Relaxed structures from a DFT study of the etch step (*Si)2(*SiCl)GeCl + HCl(g) → (*Si)2GeCl2 + *SiHCl (HCl breaking the Ge-Si dimer bond) on Si0.5Ge0.5(100)-(2×1), with one Cl on each dimer atom

They can include metastable forms and reference structures, such as a clean host or a free molecule. Learned potentials proposed many of the starting structures, and made any amorphous part.

A slab (Cl9Ge28H17Si28), relaxed in r2SCAN+rVV10 with the first 32 atoms held:
82
Lattice="11.0667 0 0 0 11.0667 0 0 0 27.5" pbc="T T F"
H 3.596 0.844 6.008
H 9.13 0.837 6.005
H 4.705 1.918 6.013
H 10.255 1.961 6.027
H 0.814 3.578 6.035
H 6.37 3.603 6.013
H 1.926 4.693 6.019
H 7.489 4.716 6.039
H 9.122 6.337 6.039
H 3.593 6.367 6
H 4.722 7.495 6.027
H 10.248 7.492 6.04
H 0.82 9.111 6.042
H 6.348 9.117 6.04
H 1.931 10.231 6.012
H 7.464 10.232 6.009
Ge 2.767 0 6.954
Ge 8.3 0 6.954
Si 0 2.767 6.954
Ge 5.533 2.767 6.954
Ge 2.767 5.533 6.954
Si 8.3 5.533 6.954
Si 0 8.3 6.954
Si 5.533 8.3 6.954
Si 1.383 1.383 8.337
Ge 6.917 1.383 8.337
Si 4.15 4.15 8.337
Ge 9.683 4.15 8.337
Si 1.383 6.917 8.337
Si 6.917 6.917 8.337
Ge 4.15 9.683 8.337
Ge 9.683 9.683 8.337
Si 2.725 2.805 9.668
Si 0.047 5.513 9.697
Ge 5.537 5.533 9.717
Ge 2.753 8.28 9.736
Si 8.259 8.301 9.681
Si 5.545 11.048 9.71
Ge 0.002 0.044 9.757
Ge 8.331 2.743 9.78
Ge 4.113 1.383 10.987
Ge 9.659 6.898 10.986
Si 1.366 4.126 11.121
Si 6.937 4.163 11.061
Si 1.4 9.702 11.059
Si 9.715 1.401 11.216
Ge 4.163 6.922 11.208
Ge 6.905 9.665 11.155
Ge 5.536 2.774 12.368
Si 8.281 5.54 12.374
Ge 11.054 8.32 12.364
Si 2.768 11.057 12.376
Si 0.035 2.766 12.566
Ge 2.729 5.491 12.59
Si 5.536 8.308 12.628
Ge 8.336 11.062 12.612
Si 1.434 1.296 13.826
Si 6.965 6.844 13.845
Si 4.103 9.768 13.846
Ge 6.832 1.416 13.926
Ge 4.218 4.098 13.934
Ge 9.653 4.227 13.863
Ge 1.297 6.965 13.917
Si 9.776 9.633 13.891
Si 5.014 0.445 15.128
Ge 3.269 2.183 15.114
Ge 7.76 3.324 15.134
Si 6.037 5.094 15.126
Si 10.553 6.033 15.147
Ge 8.818 7.776 15.071
Ge 2.251 8.877 15.095
Si 0.483 10.605 15.081
Cl 11.049 0.049 16.999
Cl 5.554 5.627 17.041
Cl 5.499 10.998 17.047
Cl 2.711 2.686 17.139
Cl 11 5.561 17.083
Cl 8.239 8.314 17.102
Cl 2.755 8.389 17.135
Cl 8.278 2.843 17.174
H 10.104 8.303 18.722
Cl 10.897 8.344 19.734

A slab (Cl9Ge28H17Si28), relaxed in r2SCAN+rVV10 with the first 32 atoms held:
82
Lattice="11.0667 0 0 0 11.0667 0 0 0 27.5" pbc="T T F"
H 3.596 0.844 6.008
H 9.13 0.837 6.005
H 4.705 1.918 6.013
H 10.255 1.961 6.027
H 0.814 3.578 6.035
H 6.37 3.603 6.013
H 1.926 4.693 6.019
H 7.489 4.716 6.039
H 9.122 6.337 6.039
H 3.593 6.367 6
H 4.722 7.495 6.027
H 10.248 7.492 6.04
H 0.82 9.111 6.042
H 6.348 9.117 6.04
H 1.931 10.231 6.012
H 7.464 10.232 6.009
Ge 2.767 0 6.954
Ge 8.3 0 6.954
Si 0 2.767 6.954
Ge 5.533 2.767 6.954
Ge 2.767 5.533 6.954
Si 8.3 5.533 6.954
Si 0 8.3 6.954
Si 5.533 8.3 6.954
Si 1.383 1.383 8.337
Ge 6.917 1.383 8.337
Si 4.15 4.15 8.337
Ge 9.683 4.15 8.337
Si 1.383 6.917 8.337
Si 6.917 6.917 8.337
Ge 4.15 9.683 8.337
Ge 9.683 9.683 8.337
Si 2.725 2.805 9.668
Si 0.047 5.514 9.698
Ge 5.537 5.532 9.717
Ge 2.753 8.281 9.735
Si 8.259 8.301 9.682
Si 5.546 11.048 9.71
Ge 0.002 0.044 9.757
Ge 8.331 2.743 9.779
Ge 4.114 1.384 10.987
Ge 9.659 6.897 10.987
Si 1.366 4.125 11.121
Si 6.938 4.164 11.062
Si 1.4 9.702 11.059
Si 9.714 1.401 11.216
Ge 4.163 6.923 11.208
Ge 6.905 9.665 11.156
Ge 5.537 2.774 12.368
Si 8.281 5.54 12.375
Ge 11.053 8.323 12.364
Si 2.768 11.058 12.375
Si 0.033 2.767 12.566
Ge 2.73 5.49 12.589
Si 5.538 8.305 12.628
Ge 8.337 11.061 12.613
Si 1.434 1.297 13.825
Si 6.97 6.846 13.847
Si 4.107 9.77 13.844
Ge 6.833 1.415 13.927
Ge 4.22 4.098 13.934
Ge 9.653 4.229 13.864
Ge 1.29 6.958 13.914
Si 9.771 9.627 13.893
Si 5.014 0.447 15.13
Ge 3.269 2.183 15.113
Ge 7.761 3.324 15.134
Si 6.038 5.095 15.125
Ge 8.809 7.782 15.09
Ge 2.243 8.88 15.073
Si 0.477 10.609 15.078
Si 10.545 6.038 15.151
Cl 0 0.039 17.005
Cl 5.554 5.627 17.039
Cl 5.497 11.001 17.049
Cl 2.713 2.686 17.139
Cl 11.016 5.558 17.08
Cl 8.256 8.326 17.104
Cl 2.776 8.397 17.131
Cl 8.28 2.841 17.173
H 0.923 8.473 18.765
Cl 0.11 8.37 19.756

A slab (Cl9Ge28H17Si28), relaxed in r2SCAN+rVV10 with the first 32 atoms held:
82
Lattice="11.0667 0 0 0 11.0667 0 0 0 27.5" pbc="T T F"
H 3.596 0.844 6.008
H 9.13 0.837 6.006
H 4.704 1.918 6.013
H 10.255 1.961 6.027
H 0.814 3.578 6.035
H 6.37 3.603 6.013
H 1.926 4.693 6.019
H 7.489 4.716 6.039
H 9.122 6.337 6.039
H 3.593 6.368 6
H 4.722 7.494 6.027
H 10.248 7.492 6.04
H 0.82 9.111 6.042
H 6.348 9.117 6.04
H 1.931 10.231 6.012
H 7.464 10.232 6.009
Ge 2.767 0 6.954
Ge 8.3 0 6.954
Si 0 2.767 6.954
Ge 5.533 2.767 6.954
Ge 2.767 5.533 6.954
Si 8.3 5.533 6.954
Si 0 8.3 6.954
Si 5.533 8.3 6.954
Si 1.383 1.383 8.337
Ge 6.917 1.383 8.337
Si 4.15 4.15 8.337
Ge 9.683 4.15 8.337
Si 1.383 6.917 8.337
Si 6.917 6.917 8.337
Ge 4.15 9.683 8.337
Ge 9.683 9.683 8.337
Si 2.73 2.799 9.665
Si 0.048 5.514 9.696
Ge 5.551 5.535 9.714
Ge 2.742 8.293 9.734
Si 8.256 8.304 9.691
Si 5.548 11.046 9.716
Ge 11.065 0.028 9.752
Ge 8.32 2.753 9.775
Ge 4.115 1.38 10.994
Ge 9.662 6.896 10.993
Si 1.372 4.123 11.106
Si 6.947 4.179 11.082
Si 1.379 9.689 11.084
Si 9.68 1.371 11.179
Ge 4.197 6.962 11.174
Ge 6.904 9.666 11.177
Ge 5.549 2.774 12.371
Si 8.315 5.545 12.409
Ge 11.034 8.295 12.412
Si 2.766 11.044 12.379
Si 0.014 2.711 12.486
Ge 2.783 5.52 12.509
Ge 8.315 0.007 12.646
Si 5.534 8.328 12.665
Si 1.396 1.291 13.774
Ge 9.668 4.117 13.808
Ge 4.227 4.146 13.882
Si 6.969 6.833 13.873
Ge 1.397 6.956 13.87
Si 9.78 9.651 13.929
Si 4.103 9.816 13.9
Ge 6.783 1.417 13.983
Ge 3.166 2.295 15.016
Ge 7.764 3.317 15.145
Si 6.036 5.087 15.138
Si 10.851 5.727 15.059
H 9.772 6.751 15.052
Ge 2.258 8.881 15.111
Si 0.495 10.621 15.099
Si 4.875 0.581 15.182
Ge 8.345 8.254 15.274
Cl 6.807 9.625 16.007
Cl 11.061 0.098 17.007
Cl 2.558 2.852 17.012
Cl 0.241 5.238 16.971
Cl 5.551 5.636 17.047
Cl 2.756 8.37 17.15
Cl 4.932 0.49 17.239
Cl 8.302 2.864 17.186
Cl 8.973 7.705 17.278
